Relaxed structures from a DFT study of Si on As's site at the Ga core of the 30° Shockley partial in GaAs (F-43m)

They can include metastable forms and reference structures, such as a clean host or a free molecule. Learned potentials proposed many of the starting structures, and made any amorphous part.

The defect in the dipole's cell (As287Ga288Si, charge -1), relaxed in r2SCAN:
576
Lattice="21.4436 -19.6645 0.9696 20.3312 19.6645 -0.8532 0 0 16.0337" pbc="T T T"
As 12.497 9.413 -0.364
Ga 28.723 10.223 -0.286
As 17.197 6.134 -0.183
As 24.153 6.12 -0.152
Ga 19.518 6.945 -0.151
Ga 26.459 6.934 -0.205
As 19.489 9.396 -0.164
As 26.427 9.386 -0.209
Ga 14.835 10.224 -0.227
Ga 21.804 10.209 -0.157
As 14.854 12.671 -0.216
Ga 24.112 13.477 -0.15
As 21.915 2.85 -0.072
Ga 17.263 3.685 -0.118
Ga 24.221 3.668 -0.098
As 21.804 12.663 -0.123
Ga 17.176 13.499 -0.13
As 24.138 15.932 -0.075
As 17.248 15.955 -0.065
Ga 22.028 0.398 0.045
Ga 19.571 16.772 -0.017
As 12.97 -0.454 0.142
Ga 15.215 0.417 0.053
Ga 26.862 -2.862 0.234
Ga 12.987 -2.915 0.288
As 31.647 -3.58 0.397
Ga 10.729 -6.304 0.47
Ga 31.628 -6.057 0.477
As 10.757 -3.895 0.477
As 8.392 -7.007 0.596
Ga 6.098 -2.9 0.721
Ga 34.053 -2.819 0.795
As 6.14 -0.425 0.861
Ga 3.9 0.443 0.967
As 41.222 -0.425 1.102
Ga 38.928 0.41 1.155
As 4.219 2.886 1.204
As 34.165 -0.375 1.287
Ga 6.579 3.691 1.266
As 6.637 6.148 1.368
Ga 34.491 3.744 1.505
As 34.526 6.189 1.538
Ga 8.982 6.938 1.555
Ga 11.333 10.267 1.612
As 11.428 2.813 1.683
As 32.191 2.994 1.677
As 13.691 6.134 1.721
Ga 29.91 6.994 1.673
As 29.891 9.435 1.695
As 9.583 -0.62 1.765
Ga 13.744 3.68 1.797
Ga 27.684 3.674 1.849
As 27.624 6.132 1.791
Ga 16.021 6.947 1.808
As 16.005 9.398 1.788
As 22.962 9.388 1.842
Ga 18.327 10.217 1.839
Ga 25.271 10.201 1.804
As 25.263 12.653 1.835
As 18.435 2.857 1.91
As 25.385 2.853 1.91
Ga 20.748 3.671 1.92
As 20.682 6.123 1.862
Ga 22.994 6.936 1.853
As 18.34 12.672 1.872
Ga 20.657 13.488 1.894
As 23.221 -0.421 2.047
As 30.048 -0.412 1.955
Ga 25.524 0.399 2.008
As 20.712 15.943 1.977
Ga 23.024 16.773 1.96
As 16.278 -0.414 2.113
Ga 11.766 0.4 2.075
Ga 18.577 0.409 2.069
As 18.729 -16.788 2.211
Ga 21.038 -15.959 2.177
As 21.042 -3.686 2.189
Ga 16.409 -2.866 2.216
Ga 23.356 -2.872 2.191
As 21.105 -13.502 2.252
Ga 16.497 -12.67 2.313
Ga 23.424 -12.684 2.261
As 16.501 -10.219 2.336
As 23.448 -10.227 2.289
Ga 18.809 -9.405 2.291
Ga 25.773 -9.413 2.331
As 18.787 -6.952 2.274
As 25.766 -6.957 2.305
Ga 21.1 -6.138 2.257
As 14.116 -3.702 2.307
As 28.045 -3.678 2.285
Ga 30.372 -2.831 2.31
Ga 14.155 -6.157 2.352
Ga 28.094 -6.134 2.373
Ga 9.556 -3.008 2.408
Ga 32.182 0.648 2.371
As 30.452 -10.253 2.481
Ga 11.876 -9.441 2.468
As 11.861 -6.997 2.496
As 32.799 -6.925 2.526
Ga 7.233 -6.2 2.615
Ga 35.147 -6.138 2.746
As 7.252 -3.755 2.67
Ga 7.493 0.417 2.747
As 35.184 -3.682 2.838
Ga 37.542 -2.901 2.926
As 2.833 -0.425 2.977
Ga 0.545 0.418 3.035
As 37.79 -0.441 3.146
Ga 35.506 0.361 3.24
As 7.796 2.831 3.259
As 35.617 2.855 3.462
Ga 10.17 3.593 3.608
As 10.165 6.077 3.593
Ga 33.379 6.988 3.562
As 12.497 9.412 3.647
Ga 31.086 3.844 3.69
As 31.05 6.261 3.682
Ga 12.495 6.939 3.698
Ga 28.737 10.223 3.719
As 14.928 2.856 3.845
As 28.843 2.858 3.842
As 17.193 6.124 3.828
Ga 26.467 6.945 3.8
As 19.492 9.394 3.844
As 26.433 9.398 3.798
Ga 14.831 10.227 3.776
As 14.848 12.686 3.803
As 21.92 2.852 3.934
Ga 17.256 3.672 3.895
Ga 24.223 3.668 3.909
As 24.161 6.123 3.854
Ga 19.515 6.94 3.859
Ga 21.809 10.21 3.851
As 21.818 12.667 3.884
Ga 17.18 13.49 3.881
Ga 24.13 13.487 3.857
As 24.184 15.946 3.93
Ga 22.063 0.401 4.042
Ga 28.919 0.375 3.978
As 17.234 15.946 3.971
Ga 19.56 16.772 3.994
As 19.767 -0.418 4.063
As 26.629 -0.424 4.057
Ga 15.057 0.413 4.087
As 22.183 -16.783 4.174
Ga 17.577 -15.965 4.232
Ga 24.51 -15.952 4.185
As 17.576 -3.689 4.217
As 24.527 -3.692 4.22
Ga 19.878 -2.869 4.184
As 12.733 -0.433 4.198
As 17.638 -13.504 4.3
As 24.583 -13.497 4.269
Ga 19.947 -12.684 4.265
Ga 26.915 -12.682 4.331
As 19.963 -10.226 4.293
As 26.951 -10.221 4.35
Ga 22.28 -9.411 4.289
As 15.326 -6.963 4.341
As 22.264 -6.956 4.271
Ga 17.63 -6.141 4.28
Ga 24.586 -6.145 4.294
Ga 12.94 -2.882 4.3
Ga 26.847 -2.869 4.253
As 13.048 -10.24 4.439
Ga 15.348 -9.412 4.352
As 29.301 -6.93 4.405
As 31.662 -3.582 4.394
Ga 29.287 -9.401 4.457
Ga 10.67 -6.141 4.488
Ga 31.637 -6.062 4.493
As 10.638 -3.661 4.5
As 8.384 -6.992 4.604
Ga 6.17 -2.901 4.723
As 6.417 -0.437 4.818
Ga 34.052 -2.852 4.85
Ga 4.088 0.416 4.939
Ga 32.259 0.645 4.856
As 41.151 -0.426 5.13
Ga 38.86 0.41 5.201
As 4.248 2.874 5.202
As 34.382 -0.434 5.277
Ga 6.595 3.68 5.26
As 6.647 6.141 5.365
Ga 34.512 3.749 5.486
As 34.533 6.192 5.546
As 32.229 2.972 5.639
Ga 8.988 6.936 5.557
Ga 11.333 10.263 5.624
As 11.386 2.79 5.714
As 13.679 6.117 5.734
Ga 29.904 7.004 5.711
As 29.889 9.442 5.715
Ga 13.724 3.655 5.815
Ga 27.674 3.679 5.829
As 27.618 6.136 5.799
Ga 16.012 6.939 5.814
As 16 9.396 5.791
Ga 18.327 10.21 5.845
Ga 25.271 10.196 5.814
As 25.259 12.646 5.849
As 30.245 -0.355 5.948
As 18.441 2.856 5.917
As 25.377 2.853 5.92
Ga 20.752 3.67 5.927
As 20.684 6.122 5.869
Ga 22.997 6.933 5.858
As 22.963 9.385 5.851
As 18.344 12.665 5.879
Ga 20.662 13.486 5.896
Ga 18.596 0.407 6.041
Ga 25.485 0.399 6.047
As 20.718 15.942 5.974
Ga 23.032 16.779 5.951
As 16.303 -0.42 6.06
As 23.193 -0.424 6.075
As 18.714 -16.789 6.223
Ga 21.029 -15.958 6.188
As 21.037 -3.687 6.205
Ga 16.41 -2.871 6.21
Ga 23.349 -2.874 6.204
As 21.1 -13.501 6.262
Ga 16.502 -12.667 6.32
Ga 23.419 -12.676 6.271
As 16.502 -10.217 6.349
As 23.449 -10.22 6.297
Ga 18.81 -9.405 6.303
Ga 25.777 -9.405 6.342
As 18.785 -6.952 6.288
As 25.776 -6.947 6.313
Ga 14.16 -6.16 6.346
Ga 21.097 -6.14 6.269
As 14.118 -3.708 6.285
As 28.076 -3.659 6.287
Ga 30.409 -2.79 6.317
Ga 11.625 0.389 6.272
Ga 11.876 -9.444 6.442
As 11.864 -7.002 6.437
Ga 28.108 -6.12 6.382
As 30.453 -10.254 6.488
As 32.793 -6.928 6.544
Ga 7.228 -6.213 6.634
Ga 9.524 -3.006 6.626
As 7.228 -3.773 6.715
Ga 35.137 -6.145 6.777
As 35.176 -3.688 6.88
As 2.87 -0.417 6.915
Ga 7.35 0.437 6.948
Ga 37.527 -2.883 6.958
Ga 0.577 0.418 6.993
As 37.705 -0.42 7.205
As 9.517 -0.613 7.256
Ga 35.407 0.439 7.338
As 7.758 2.857 7.288
As 35.6 2.9 7.483
Ga 10.148 3.61 7.631
As 10.156 6.088 7.605
Ga 33.371 6.993 7.569
Ga 31.089 3.724 7.677
As 31.07 6.179 7.679
Ga 12.491 6.941 7.708
As 12.496 9.412 7.657
Ga 28.723 10.224 7.731
As 28.816 2.881 7.84
As 17.198 6.132 7.833
Ga 26.459 6.934 7.812
As 26.427 9.386 7.808
Ga 14.834 10.22 7.785
As 14.856 12.677 7.815
Ga 29.006 0.434 7.914
As 21.915 2.85 7.946
As 14.949 2.855 7.852
Ga 17.264 3.683 7.898
Ga 24.221 3.668 7.92
As 24.153 6.12 7.866
Ga 19.519 6.943 7.866
As 19.491 9.394 7.854
Ga 21.806 10.207 7.859
As 21.807 12.661 7.894
Ga 17.188 13.489 7.886
Ga 24.115 13.477 7.866
As 24.141 15.931 7.94
As 26.702 -0.412 8.033
As 17.251 15.944 7.974
Ga 19.58 16.774 7.998
As 19.725 -0.416 8.082
Ga 15.215 0.417 8.07
Ga 22.028 0.398 8.062
As 22.191 -16.785 8.173
Ga 17.578 -15.962 8.249
Ga 24.518 -15.955 8.182
As 17.559 -3.685 8.228
As 24.539 -3.685 8.224
Ga 19.865 -2.867 8.195
As 12.97 -0.454 8.159
As 17.637 -13.502 8.312
As 24.586 -13.499 8.268
Ga 19.947 -12.683 8.276
Ga 26.92 -12.692 8.333
As 19.967 -10.226 8.301
Ga 22.283 -9.409 8.299
As 22.27 -6.954 8.278
Ga 17.617 -6.139 8.29
Ga 24.592 -6.14 8.3
Ga 12.987 -2.915 8.305
Ga 26.861 -2.861 8.252
As 13.027 -10.22 8.448
As 26.952 -10.229 8.356
Ga 15.336 -9.411 8.361
As 15.31 -6.958 8.353
As 29.297 -6.934 8.417
As 31.644 -3.583 8.411
Ga 29.286 -9.406 8.466
Ga 10.729 -6.304 8.488
Ga 31.63 -6.064 8.514
As 10.758 -3.895 8.494
As 8.392 -7.007 8.614
Ga 6.101 -2.9 8.736
Ga 34.009 -2.813 8.882
As 6.14 -0.425 8.877
Ga 3.9 0.443 8.984
As 41.222 -0.425 9.118
Ga 38.928 0.405 9.184
As 4.219 2.886 9.221
As 34.167 -0.368 9.302
Ga 6.579 3.69 9.283
As 6.636 6.147 9.385
Ga 34.49 3.744 9.526
As 34.525 6.188 9.554
Ga 8.982 6.936 9.573
Ga 11.332 10.264 9.636
As 11.428 2.812 9.7
As 32.191 2.99 9.694
As 13.691 6.134 9.738
Ga 29.91 6.994 9.69
As 29.891 9.435 9.712
As 9.583 -0.62 9.782
Ga 13.744 3.68 9.814
As 27.623 6.132 9.808
Ga 16.02 6.949 9.821
As 16.002 9.401 9.802
Ga 25.271 10.201 9.821
As 18.435 2.857 9.927
As 25.384 2.853 9.927
Ga 20.748 3.671 9.937
Ga 27.684 3.674 9.868
As 20.681 6.123 9.879
Ga 22.994 6.936 9.87
As 22.962 9.389 9.86
Ga 18.326 10.217 9.855
As 18.339 12.67 9.894
As 25.263 12.653 9.852
Ga 20.657 13.487 9.909
As 30.046 -0.416 9.972
Ga 25.524 0.399 10.027
As 20.715 15.942 9.992
Ga 23.026 16.773 9.973
As 16.278 -0.414 10.13
As 23.221 -0.421 10.065
Ga 11.766 0.399 10.092
Ga 18.577 0.409 10.086
As 18.728 -16.792 10.228
Ga 21.038 -15.96 10.194
As 21.042 -3.686 10.206
Ga 16.408 -2.866 10.234
Ga 23.356 -2.872 10.208
As 21.104 -13.504 10.269
Ga 16.496 -12.67 10.33
Ga 23.423 -12.685 10.278
As 23.448 -10.228 10.305
Ga 18.809 -9.406 10.308
Ga 25.773 -9.413 10.348
As 18.787 -6.952 10.29
As 25.766 -6.957 10.321
Ga 21.1 -6.138 10.273
As 14.116 -3.702 10.324
As 28.049 -3.68 10.297
Ga 30.375 -2.831 10.346
As 16.5 -10.219 10.352
Ga 14.155 -6.157 10.369
Ga 28.094 -6.135 10.394
Ga 9.556 -3.008 10.425
Ga 32.174 0.648 10.401
As 30.451 -10.254 10.5
Ga 11.876 -9.441 10.485
As 11.861 -6.997 10.513
As 32.798 -6.928 10.554
Ga 7.233 -6.2 10.633
As 7.251 -3.755 10.687
Ga 35.146 -6.139 10.784
Ga 7.493 0.416 10.764
As 35.18 -3.684 10.864
Ga 37.541 -2.902 10.965
As 2.832 -0.425 10.993
Ga 0.544 0.417 11.056
As 37.789 -0.442 11.17
Ga 35.505 0.36 11.274
As 7.795 2.83 11.276
As 35.619 2.856 11.479
Ga 10.169 3.592 11.625
As 10.164 6.075 11.61
Ga 33.379 6.987 11.579
Ga 31.086 3.843 11.708
As 31.05 6.26 11.697
Ga 12.493 6.94 11.716
As 12.496 9.41 11.667
Ga 28.736 10.223 11.736
As 17.191 6.127 11.843
Ga 26.467 6.945 11.817
As 26.432 9.398 11.815
Ga 14.829 10.234 11.792
As 14.837 12.683 11.839
As 14.928 2.857 11.862
As 28.843 2.856 11.859
Ga 17.255 3.674 11.912
Ga 24.223 3.668 11.926
As 24.161 6.123 11.872
Ga 19.513 6.942 11.876
As 19.489 9.396 11.862
Ga 21.806 10.212 11.868
As 21.815 12.668 11.902
Ga 17.166 13.498 11.897
Ga 24.127 13.487 11.874
As 24.181 15.946 11.947
Ga 28.922 0.373 11.999
As 21.919 2.852 11.951
As 17.238 15.95 12.002
Ga 19.555 16.768 12.006
As 19.768 -0.418 12.08
As 26.631 -0.425 12.074
Ga 15.057 0.414 12.104
Ga 22.064 0.402 12.059
As 22.182 -16.784 12.191
Ga 24.509 -15.953 12.201
As 17.577 -3.689 12.234
As 24.53 -3.693 12.235
Ga 19.879 -2.869 12.201
As 12.733 -0.433 12.215
Ga 17.577 -15.964 12.25
As 17.638 -13.504 12.317
As 24.582 -13.498 12.285
Ga 19.947 -12.684 12.282
Ga 26.913 -12.683 12.348
As 19.964 -10.226 12.309
Ga 22.28 -9.411 12.306
As 22.264 -6.956 12.287
Ga 17.63 -6.141 12.296
Ga 24.586 -6.146 12.31
Ga 12.94 -2.882 12.317
Ga 26.851 -2.871 12.269
As 26.949 -10.223 12.366
Ga 15.348 -9.412 12.369
As 15.326 -6.963 12.358
As 29.299 -6.932 12.423
As 31.663 -3.579 12.405
As 13.049 -10.24 12.456
Ga 29.284 -9.403 12.477
Ga 10.67 -6.141 12.505
Ga 31.634 -6.059 12.524
As 10.637 -3.661 12.518
As 8.383 -6.992 12.621
Ga 6.167 -2.902 12.74
As 6.415 -0.437 12.835
Ga 34.059 -2.896 12.93
Ga 32.268 0.644 12.886
Ga 4.087 0.415 12.956
As 41.15 -0.428 13.147
Ga 38.858 0.41 13.232
As 4.246 2.873 13.219
As 34.381 -0.443 13.293
Ga 6.593 3.678 13.277
As 6.644 6.138 13.381
Ga 34.514 3.748 13.506
As 34.534 6.192 13.563
Ga 8.984 6.934 13.574
Ga 11.324 10.269 13.639
As 11.385 2.789 13.731
As 32.229 2.974 13.657
Ga 29.904 7.003 13.728
As 29.889 9.442 13.732
Ga 13.724 3.656 13.832
Ga 27.675 3.679 13.846
As 13.678 6.118 13.751
As 27.618 6.136 13.816
Ga 16.011 6.943 13.831
As 15.997 9.397 13.808
Ga 25.269 10.197 13.831
As 18.44 2.858 13.933
As 25.378 2.852 13.936
Ga 20.752 3.671 13.944
As 20.683 6.123 13.886
Ga 22.995 6.935 13.875
As 22.96 9.387 13.867
Ga 18.322 10.216 13.863
As 25.257 12.647 13.866
As 18.336 12.67 13.895
Ga 20.654 13.488 13.913
As 30.248 -0.361 13.965
As 20.715 15.944 13.991
Ga 23.027 16.778 13.969
As 16.303 -0.419 14.077
As 23.194 -0.424 14.092
Ga 18.595 0.409 14.058
Ga 25.487 0.398 14.064
As 18.715 -16.787 14.24
Ga 21.027 -15.957 14.206
As 21.039 -3.687 14.221
Ga 16.41 -2.871 14.226
Ga 23.351 -2.875 14.22
As 21.1 -13.5 14.279
Ga 16.502 -12.667 14.337
Ga 23.418 -12.676 14.288
As 23.448 -10.221 14.314
Ga 18.81 -9.404 14.319
As 18.786 -6.952 14.305
As 25.774 -6.948 14.33
Ga 21.098 -6.14 14.286
As 14.118 -3.707 14.302
As 28.076 -3.66 14.302
Ga 30.414 -2.801 14.339
Ga 11.625 0.389 14.289
As 16.502 -10.216 14.366
Ga 25.775 -9.406 14.359
Ga 14.16 -6.16 14.363
Ga 28.106 -6.121 14.399
As 30.449 -10.26 14.505
Ga 11.876 -9.444 14.459
As 11.864 -7.002 14.454
As 32.802 -6.935 14.557
Ga 9.522 -3.006 14.643
Ga 7.226 -6.213 14.651
As 7.225 -3.773 14.733
Ga 35.131 -6.063 14.801
Si 35.165 -3.683 14.893
As 2.869 -0.418 14.932
Ga 37.441 -2.9 14.968
Ga 0.576 0.416 15.01
Ga 7.349 0.437 14.965
As 37.711 -0.429 15.225
As 9.516 -0.613 15.273
As 7.757 2.856 15.304
Ga 35.412 0.433 15.351
As 35.601 2.898 15.501
Ga 10.147 3.61 15.647
As 10.155 6.087 15.621
Ga 33.372 6.993 15.586
Ga 31.089 3.726 15.693
As 31.07 6.181 15.696
Ga 12.49 6.944 15.725
Ga 29.009 0.433 15.929
As 14.949 2.855 15.869
As 28.817 2.88 15.857
As 26.704 -0.412 16.05
As 19.725 -0.416 16.098
As 22.19 -16.785 16.19
Ga 24.517 -15.956 16.199
As 17.56 -3.684 16.245
As 24.54 -3.685 16.241
Ga 19.866 -2.867 16.211
Ga 17.576 -15.961 16.266
As 17.637 -13.501 16.329
As 24.585 -13.5 16.285
Ga 19.947 -12.682 16.293
Ga 26.919 -12.693 16.349
As 19.967 -10.225 16.318
Ga 22.283 -9.408 16.316
As 22.27 -6.954 16.295
Ga 17.618 -6.138 16.307
Ga 24.592 -6.14 16.317
As 26.95 -10.23 16.373
Ga 15.336 -9.411 16.378
As 15.311 -6.958 16.369
As 29.295 -6.935 16.432
As 13.027 -10.22 16.464
Ga 29.283 -9.406 16.481
